Relaxed structures from a DFT study of the reaction Cl* + H* → HCl(g) (recombinative desorption) at the two atoms of one dimer (Si-Cl and C-H) on otherwise clean Si(001)-2×1

They can include metastable forms and reference structures, such as a clean host or a free molecule. Learned potentials proposed many of the starting structures, and made any amorphous part.

A slab (CClH33Si111), relaxed in r2SCAN+rVV10 with the first 64 atoms held:
146
Lattice="15.3748 0 0 0 15.3748 0 0 0 22.5" pbc="T T F"
H 1.922 0.789 6
H 5.766 0.789 6
H 9.609 0.789 6
H 13.453 0.789 6
H 1.922 3.055 6
H 5.766 3.055 6
H 9.609 3.055 6
H 13.453 3.055 6
H 1.922 4.633 6
H 5.766 4.633 6
H 9.609 4.633 6
H 13.453 4.633 6
H 1.922 6.899 6
H 5.766 6.899 6
H 9.609 6.899 6
H 13.453 6.899 6
H 1.922 8.476 6
H 5.766 8.476 6
H 9.609 8.476 6
H 13.453 8.476 6
H 1.922 10.742 6
H 5.766 10.742 6
H 9.609 10.742 6
H 13.453 10.742 6
H 1.922 12.32 6
H 5.766 12.32 6
H 9.609 12.32 6
H 13.453 12.32 6
H 1.922 14.586 6
H 5.766 14.586 6
H 9.609 14.586 6
H 13.453 14.586 6
Si 1.922 1.922 6.968
Si 5.766 1.922 6.968
Si 9.609 1.922 6.968
Si 13.453 1.922 6.968
Si 1.922 5.766 6.968
Si 5.766 5.766 6.968
Si 9.609 5.766 6.968
Si 13.453 5.766 6.968
Si 1.922 9.609 6.968
Si 5.766 9.609 6.968
Si 9.609 9.609 6.968
Si 13.453 9.609 6.968
Si 1.922 13.453 6.968
Si 5.766 13.453 6.968
Si 9.609 13.453 6.968
Si 13.453 13.453 6.968
Si 0 1.922 8.327
Si 3.844 1.922 8.327
Si 7.687 1.922 8.327
Si 11.531 1.922 8.327
Si 0 5.766 8.327
Si 3.844 5.766 8.327
Si 7.687 5.766 8.327
Si 11.531 5.766 8.327
Si 0 9.609 8.327
Si 3.844 9.609 8.327
Si 7.687 9.609 8.327
Si 11.531 9.609 8.327
Si 0 13.453 8.327
Si 3.844 13.453 8.327
Si 7.687 13.453 8.327
Si 11.531 13.453 8.327
Si 3.908 0 9.685
Si 7.674 0 9.691
Si 11.588 0 9.687
Si 15.352 0 9.69
Si 3.868 3.847 9.694
Si 7.623 3.844 9.684
Si 11.557 3.842 9.678
Si 15.305 3.85 9.691
Si 3.908 7.687 9.682
Si 7.649 7.687 9.665
Si 11.601 7.687 9.666
Si 15.371 7.687 9.677
Si 3.867 11.527 9.694
Si 7.623 11.531 9.684
Si 11.557 11.533 9.678
Si 15.305 11.525 9.691
Si 1.95 0 10.941
Si 1.891 3.846 10.942
Si 9.592 3.818 10.921
Si 1.957 7.688 10.945
Si 9.627 7.687 10.881
Si 1.891 11.529 10.942
Si 9.592 11.556 10.921
Si 9.639 0 10.958
Si 5.795 0 11.149
Si 5.79 7.687 11.144
Si 13.491 7.688 11.116
Si 13.47 0 11.151
Si 5.747 3.856 11.164
Si 13.411 3.862 11.161
Si 5.747 11.518 11.164
Si 13.411 11.513 11.161
Si 9.57 5.757 12.181
Si 9.57 9.618 12.182
Si 1.919 1.923 12.268
Si 9.611 1.923 12.281
Si 1.918 5.766 12.274
Si 1.919 9.609 12.275
Si 1.919 13.452 12.268
Si 9.611 13.451 12.279
Si 5.767 1.924 12.562
Si 13.444 1.933 12.556
Si 5.791 5.788 12.579
Si 13.423 5.811 12.565
Si 5.791 9.587 12.578
Si 13.422 9.564 12.565
Si 13.444 13.442 12.557
Si 5.767 13.451 12.562
Si 11.327 6.036 13.733
Si 11.326 9.339 13.734
Si 3.731 1.818 13.807
Si 11.417 1.883 13.814
Si 0.101 2.033 13.801
Si 7.799 2.032 13.813
Si 0.093 5.668 13.806
Si 7.868 5.73 13.788
Si 3.741 5.879 13.811
Si 3.742 9.498 13.812
Si 7.868 9.643 13.789
Si 0.093 9.705 13.806
Si 0.101 13.34 13.801
Si 7.799 13.341 13.812
Si 11.416 13.491 13.813
Si 3.73 13.56 13.807
Si 0.973 0 14.537
Si 8.688 -0.001 14.539
Si 2.849 3.851 14.539
Si 0.994 7.687 14.545
Si 2.849 11.526 14.539
Si 10.517 3.958 14.567
C 10.75 7.687 14.584
Si 10.514 11.416 14.568
Si 8.78 7.687 14.797
Si 10.906 0 15.225
Si 8.306 3.885 15.221
Si 8.303 11.488 15.222
Si 3.196 0.001 15.261
Si 0.621 3.848 15.259
Si 3.213 7.688 15.273
Si 0.621 11.525 15.259
H 11.129 7.687 15.614
Cl 8.484 7.686 16.854

A slab (CClH33Si111), relaxed in r2SCAN+rVV10 with the first 64 atoms held:
146
Lattice="15.3748 0 0 0 15.3748 0 0 0 22.5" pbc="T T F"
H 1.922 0.789 6
H 5.766 0.789 6
H 9.609 0.789 6
H 13.453 0.789 6
H 1.922 3.055 6
H 5.766 3.055 6
H 9.609 3.055 6
H 13.453 3.055 6
H 1.922 4.633 6
H 5.766 4.633 6
H 9.609 4.633 6
H 13.453 4.633 6
H 1.922 6.899 6
H 5.766 6.899 6
H 9.609 6.899 6
H 13.453 6.899 6
H 1.922 8.476 6
H 5.766 8.476 6
H 9.609 8.476 6
H 13.453 8.476 6
H 1.922 10.742 6
H 5.766 10.742 6
H 9.609 10.742 6
H 13.453 10.742 6
H 1.922 12.32 6
H 5.766 12.32 6
H 9.609 12.32 6
H 13.453 12.32 6
H 1.922 14.586 6
H 5.766 14.586 6
H 9.609 14.586 6
H 13.453 14.586 6
Si 1.922 1.922 6.968
Si 5.766 1.922 6.968
Si 9.609 1.922 6.968
Si 13.453 1.922 6.968
Si 1.922 5.766 6.968
Si 5.766 5.766 6.968
Si 9.609 5.766 6.968
Si 13.453 5.766 6.968
Si 1.922 9.609 6.968
Si 5.766 9.609 6.968
Si 9.609 9.609 6.968
Si 13.453 9.609 6.968
Si 1.922 13.453 6.968
Si 5.766 13.453 6.968
Si 9.609 13.453 6.968
Si 13.453 13.453 6.968
Si 0 1.922 8.327
Si 3.844 1.922 8.327
Si 7.687 1.922 8.327
Si 11.531 1.922 8.327
Si 0 5.766 8.327
Si 3.844 5.766 8.327
Si 7.687 5.766 8.327
Si 11.531 5.766 8.327
Si 0 9.609 8.327
Si 3.844 9.609 8.327
Si 7.687 9.609 8.327
Si 11.531 9.609 8.327
Si 0 13.453 8.327
Si 3.844 13.453 8.327
Si 7.687 13.453 8.327
Si 11.531 13.453 8.327
Si 3.868 0 9.691
Si 7.635 0 9.691
Si 11.548 0 9.689
Si 15.31 0 9.686
Si 3.908 3.845 9.687
Si 7.672 3.842 9.686
Si 11.596 3.843 9.683
Si 15.344 3.85 9.698
Si 3.852 7.687 9.684
Si 7.603 7.687 9.653
Si 11.561 7.687 9.666
Si 15.321 7.687 9.669
Si 3.908 11.53 9.687
Si 7.672 11.533 9.686
Si 11.596 11.532 9.683
Si 15.344 11.525 9.698
Si 1.894 0 10.941
Si 1.949 3.846 10.941
Si 9.642 3.825 10.939
Si 1.887 7.687 10.945
Si 9.566 7.687 10.862
Si 1.949 11.529 10.941
Si 9.642 11.55 10.939
Si 9.589 0 10.961
Si 5.8 3.846 11.15
Si 5.735 7.687 11.127
Si 13.446 7.687 11.116
Si 5.8 11.529 11.15
Si 5.749 0 11.154
Si 13.421 0 11.151
Si 13.461 3.868 11.172
Si 13.46 11.507 11.172
Si 9.624 5.78 12.18
Si 9.625 9.594 12.18
Si 1.925 1.923 12.266
Si 9.624 1.922 12.295
Si 1.918 5.765 12.273
Si 1.918 9.61 12.272
Si 1.926 13.452 12.267
Si 9.624 13.452 12.296
Si 5.767 5.784 12.547
Si 5.766 9.59 12.547
Si 5.779 1.925 12.567
Si 13.453 1.93 12.559
Si 13.414 5.818 12.575
Si 13.414 9.557 12.576
Si 5.78 13.449 12.567
Si 13.453 13.445 12.559
Si 7.842 5.819 13.735
Si 7.841 9.555 13.734
Si 0.111 1.816 13.801
Si 7.811 1.816 13.833
Si 3.74 2.032 13.804
Si 11.44 2.076 13.833
Si 3.739 5.661 13.807
Si 0.092 5.882 13.805
Si 11.32 5.981 13.762
Si 11.319 9.393 13.761
Si 0.092 9.492 13.805
Si 3.738 9.714 13.807
Si 3.741 13.343 13.805
Si 11.441 13.299 13.834
Si 0.111 13.557 13.802
Si 7.811 13.558 13.833
Si 2.856 0 14.534
Si 8.733 3.838 14.542
Si 0.983 3.853 14.534
Si 2.855 7.688 14.545
Si 0.983 11.521 14.534
Si 8.731 11.536 14.543
Si 10.574 0 14.59
C 10.799 7.687 14.59
Si 8.857 7.687 14.805
Si 10.936 4.023 15.157
Si 10.935 11.351 15.156
Si 0.635 0 15.259
Si 8.345 0 15.268
Si 3.209 3.846 15.261
Si 0.635 7.687 15.266
Si 3.21 11.529 15.261
H 11.177 7.688 15.623
Cl 8.479 7.687 16.845

A slab (CClH33Si111), relaxed in r2SCAN+rVV10 with the first 64 atoms held:
146
Lattice="15.3748 0 0 0 15.3748 0 0 0 25" pbc="T T F"
H 1.922 0.789 6
H 5.766 0.789 6
H 9.609 0.789 6
H 13.453 0.789 6
H 1.922 3.055 6
H 5.766 3.055 6
H 9.609 3.055 6
H 13.453 3.055 6
H 1.922 4.633 6
H 5.766 4.633 6
H 9.609 4.633 6
H 13.453 4.633 6
H 1.922 6.899 6
H 5.766 6.899 6
H 9.609 6.899 6
H 13.453 6.899 6
H 1.922 8.476 6
H 5.766 8.476 6
H 9.609 8.476 6
H 13.453 8.476 6
H 1.922 10.742 6
H 5.766 10.742 6
H 9.609 10.742 6
H 13.453 10.742 6
H 1.922 12.32 6
H 5.766 12.32 6
H 9.609 12.32 6
H 13.453 12.32 6
H 1.922 14.586 6
H 5.766 14.586 6
H 9.609 14.586 6
H 13.453 14.586 6
Si 1.922 1.922 6.968
Si 5.766 1.922 6.968
Si 9.609 1.922 6.968
Si 13.453 1.922 6.968
Si 1.922 5.766 6.968
Si 5.766 5.766 6.968
Si 9.609 5.766 6.968
Si 13.453 5.766 6.968
Si 1.922 9.609 6.968
Si 5.766 9.609 6.968
Si 9.609 9.609 6.968
Si 13.453 9.609 6.968
Si 1.922 13.453 6.968
Si 5.766 13.453 6.968
Si 9.609 13.453 6.968
Si 13.453 13.453 6.968
Si 0 1.922 8.327
Si 3.844 1.922 8.327
Si 7.687 1.922 8.327
Si 11.531 1.922 8.327
Si 0 5.766 8.327
Si 3.844 5.766 8.327
Si 7.687 5.766 8.327
Si 11.531 5.766 8.327
Si 0 9.609 8.327
Si 3.844 9.609 8.327
Si 7.687 9.609 8.327
Si 11.531 9.609 8.327
Si 0 13.453 8.327
Si 3.844 13.453 8.327
Si 7.687 13.453 8.327
Si 11.531 13.453 8.327
Si 3.868 0 9.691
Si 7.635 0 9.691
Si 11.548 0 9.689
Si 15.31 0 9.686
Si 3.908 3.845 9.687
Si 7.672 3.841 9.686
Si 11.596 3.843 9.683
Si 15.344 3.85 9.698
Si 3.852 7.687 9.684
Si 7.602 7.687 9.652
Si 11.561 7.687 9.666
Si 15.321 7.687 9.669
Si 3.908 11.53 9.687
Si 7.671 11.533 9.686
Si 11.596 11.531 9.683
Si 15.344 11.525 9.698
Si 1.893 0 10.94
Si 1.949 3.846 10.941
Si 9.642 3.825 10.939
Si 1.887 7.688 10.945
Si 9.565 7.687 10.862
Si 1.949 11.529 10.942
Si 9.642 11.55 10.939
Si 9.589 0 10.961
Si 5.735 7.687 11.128
Si 13.445 7.687 11.116
Si 5.749 0 11.155
Si 13.421 0 11.151
Si 5.8 3.845 11.151
Si 13.461 3.869 11.172
Si 5.8 11.529 11.151
Si 13.461 11.506 11.172
Si 9.625 5.78 12.179
Si 9.625 9.594 12.179
Si 1.925 1.923 12.265
Si 9.624 1.921 12.295
Si 1.917 5.765 12.273
Si 1.917 9.61 12.273
Si 1.925 13.452 12.267
Si 9.624 13.454 12.296
Si 5.766 5.784 12.548
Si 5.765 9.59 12.548
Si 5.78 1.925 12.569
Si 13.453 1.93 12.559
Si 13.414 5.818 12.576
Si 13.414 9.556 12.576
Si 5.779 13.45 12.569
Si 13.453 13.444 12.559
Si 7.842 5.819 13.734
Si 7.842 9.555 13.733
Si 0.111 1.816 13.801
Si 7.812 1.814 13.835
Si 3.739 2.031 13.805
Si 11.441 2.079 13.833
Si 3.738 5.662 13.807
Si 0.092 5.883 13.806
Si 11.319 5.982 13.762
Si 11.319 9.393 13.762
Si 0.092 9.491 13.807
Si 3.737 9.714 13.808
Si 3.739 13.344 13.806
Si 11.441 13.297 13.834
Si 0.111 13.556 13.802
Si 7.811 13.56 13.835
Si 2.853 0 14.537
Si 8.735 3.837 14.54
Si 0.982 3.852 14.534
Si 2.854 7.687 14.546
Si 0.982 11.521 14.537
Si 8.734 11.537 14.539
Si 10.577 0 14.588
C 10.799 7.688 14.591
Si 8.857 7.687 14.805
Si 10.937 4.024 15.16
Si 10.936 11.351 15.159
Si 0.63 -0.001 15.26
Si 8.348 0 15.274
Si 3.208 3.846 15.261
Si 0.633 7.686 15.269
Si 3.208 11.529 15.263
H 11.177 7.688 15.623
Cl 8.479 7.688 16.845
